Relaxed surfaces of Sr2NdRuO6 (P21/c)

Miller indices refer to the conventional cell with roughly a = 5.8 Å, b = 5.9 Å, c = 10.1 Å, beta = 124.6°. A slab's termination, or an adsorbate's site, needn't be the most stable one. Unless it was free, the lattice is the bulk crystal's, which may come from another functional.

A (001) slab (4 Nd, 24 O, 4 Ru and 8 Sr atoms), relaxed in r2SCAN with the first 17 atoms held:
40
Lattice="5.8319 0 0 0 5.9458 0 0 0 30.6513" pbc="T T F"
Nd 0.096 0 12.319
Ru 3.012 2.973 12.319
O 1.946 1.369 12.727
O 1.449 4.094 12.687
O 3.54 3.137 14.2
Sr 0.189 2.711 14.399
Sr 2.966 5.684 14.39
O 5.448 0.164 14.589
O 1.706 1.121 16.103
O 1.209 4.342 16.062
Ru 0.144 0 16.47
Nd 3.06 2.973 16.47
O 4.413 4.825 16.838
O 4.91 1.604 16.878
O 0.671 5.781 18.351
Sr 3.153 0.262 18.55
Sr 0.098 3.235 18.541
O 1.16 4.458 7.897
O 1.494 1.224 7.996
Nd 2.941 3.038 8.098
Ru 0.118 0.012 8.367
O 4.671 1.486 8.586
O 4.424 4.725 8.611
Sr 5.831 3.152 10.132
O 0.601 5.8 10.136
Sr 3.088 0.253 10.175
O 2.53 2.851 10.358
O 4.57 1.847 11.938
O 4.075 4.575 11.931
O 2.609 2.809 18.752
O 4.715 1.918 20.336
O 4.1 4.632 20.32
Ru 3.071 2.956 20.674
Nd 0.212 5.917 20.654
O 2.083 1.304 21.006
O 1.445 4.003 20.979
Sr 0.027 2.653 22.517
Sr 3.211 5.632 22.526
O 3.486 3.152 22.553
O 5.503 0.256 22.847

A (11-1) slab (6 Nd, 36 O, 6 Ru and 12 Sr atoms), relaxed in r2SCAN with the first 20 atoms held:
60
Lattice="8.3026 0 0 0.0672 8.3282 0 0 0 26.6374" pbc="T T F"
Sr 2.171 2.018 11.923
O 3.869 0.135 11.978
O 8.008 3.607 11.961
Sr 2.215 6.28 12.022
O 4.635 3.625 12.334
Sr 6.356 5.809 12.29
O 0.497 0.153 12.351
Sr 6.333 1.742 12.389
O 6.584 7.849 13.761
O 3.89 5.816 13.879
O 0.518 6.188 13.904
O 2.399 3.45 13.991
Nd 0.134 3.922 14.238
Ru 4.286 3.922 14.238
Ru 0.168 8.086 14.238
Nd 4.319 8.086 14.238
O 6.173 4.393 14.484
O 8.054 1.655 14.572
O 4.682 2.027 14.596
O 2.055 8.323 14.714
O 3.759 4.181 7.823
O 7.828 8.003 7.855
Sr 2.089 2.436 8.015
Sr 2.313 6.043 8.089
Sr 6.102 1.463 8.175
O 0.491 4.36 8.152
O 4.557 7.827 8.159
Sr 6.423 6.041 8.282
O 6.545 3.657 9.5
O 3.785 1.699 9.67
O 0.523 2.109 9.793
O 2.375 7.654 9.872
Ru 0.093 3.999 10.028
Nd 4.33 3.955 10.04
Nd 0.13 8.182 10.034
Ru 4.261 8.131 10.054
O 6.074 0.317 10.32
O 7.984 5.893 10.339
O 2.01 4.304 10.435
O 4.689 6.238 10.384
O 3.936 4.214 16.217
Sr 2.237 6.15 16.172
O 8.129 7.694 16.205
Sr 2.208 1.934 16.347
O 0.58 4.231 16.439
O 4.716 7.674 16.401
Sr 6.368 1.67 16.541
Sr 6.407 5.854 16.619
O 4.17 1.63 17.945
O 0.211 1.945 17.949
O 2.442 7.959 17.944
O 6.522 3.753 17.982
Ru 0.174 3.878 18.207
Ru 4.368 8.026 18.172
Nd 4.228 3.899 18.468
Nd 0.206 8.009 18.465
O 8.266 5.722 18.563
O 4.429 6.187 18.579
O 6.208 8.247 18.553
O 1.953 3.834 18.76

A (010) slab (4 Nd, 24 O, 4 Ru and 8 Sr atoms), relaxed in r2SCAN:
40
Lattice="5.8319 0 0 -0.0957 8.302 0 0 0 27.1772" pbc="T T F"
O 3.632 0.053 8.137
O 4.109 3.981 8.357
Nd 5.647 0.078 8.907
O 0.389 2.315 8.957
Sr 2.952 6.209 9.091
Sr 2.843 2.025 9.329
Ru 5.669 4.112 9.322
O 5.506 6.067 9.273
O 1.637 4.41 10.153
O 1.689 7.962 10.52
O 4.547 0.343 10.92
O 4.914 3.886 10.996
Sr 0.033 6.33 11.827
O 2.448 1.89 11.921
Ru 2.925 0.004 12.037
Nd 2.832 4.134 12.119
O 3.338 6.41 12.137
Sr 5.778 2 12.4
O 1.308 7.971 13.232
O 1.09 4.548 13.53
O 4.056 0.395 13.648
O 4.271 3.82 13.947
Sr 2.814 6.151 14.776
O 0.471 2.259 15.039
Ru -0.039 4.155 15.14
Nd 5.701 8.285 15.059
Sr 2.998 2.176 15.35
O 5.315 6.04 15.26
O 1.95 8.035 16.183
O 1.584 4.493 16.257
O 4.654 3.808 16.659
O 4.601 0.26 17.025
Sr 5.713 6.176 17.849
O 2.638 1.915 17.905
Ru 2.706 8.262 17.857
Sr 0.085 2.057 18.089
O 3.259 6.466 18.223
Nd 2.684 4.228 18.269
O 1.146 8.131 18.822
O 0.671 4.203 19.041

A (10-1) slab (4 Nd, 24 O, 4 Ru and 8 Sr atoms), relaxed in r2SCAN:
40
Lattice="5.9458 0 0 0 8.3026 0 0 0 26.9649" pbc="T T F"
O 2.306 8.223 8.067
O 1.715 4.186 8.431
O 5.725 2.28 8.779
Nd 0.304 0.005 8.879
Sr 3.073 2.015 9.053
Sr 3.171 6.198 9.076
Ru 0.098 4.091 9.309
O 5.83 6.053 9.335
O 4.186 4.026 10.08
O 4.216 0.255 10.518
O 1.376 0.446 10.826
O 0.787 3.924 11.022
O 2.703 6.433 11.475
Ru 2.948 0.005 11.964
Sr 5.68 1.89 12.007
Nd 2.954 4.193 12.019
Sr 0.135 6.28 12.038
O 3.108 1.914 12.443
O 4.461 7.901 13.143
O 4.654 4.564 13.495
O 1.681 7.991 13.471
O 1.488 4.653 13.825
O 0.134 2.339 14.525
Nd 5.927 0.059 14.947
Sr 3.107 6.275 14.927
Sr 2.707 2.363 14.959
Ru 5.92 4.248 15.002
O 5.676 6.122 15.492
O 3.759 0.329 15.945
O 4.348 3.807 16.141
O 1.243 3.998 16.45
O 1.213 0.226 16.886
O 2.857 6.501 17.632
Ru 3.07 0.161 17.658
Sr 0.099 2.237 17.913
Sr 0.197 6.356 17.89
Nd 3.276 4.246 18.087
O 2.751 1.972 18.187
O 4.688 0.066 18.536
O 5.278 4.331 18.9
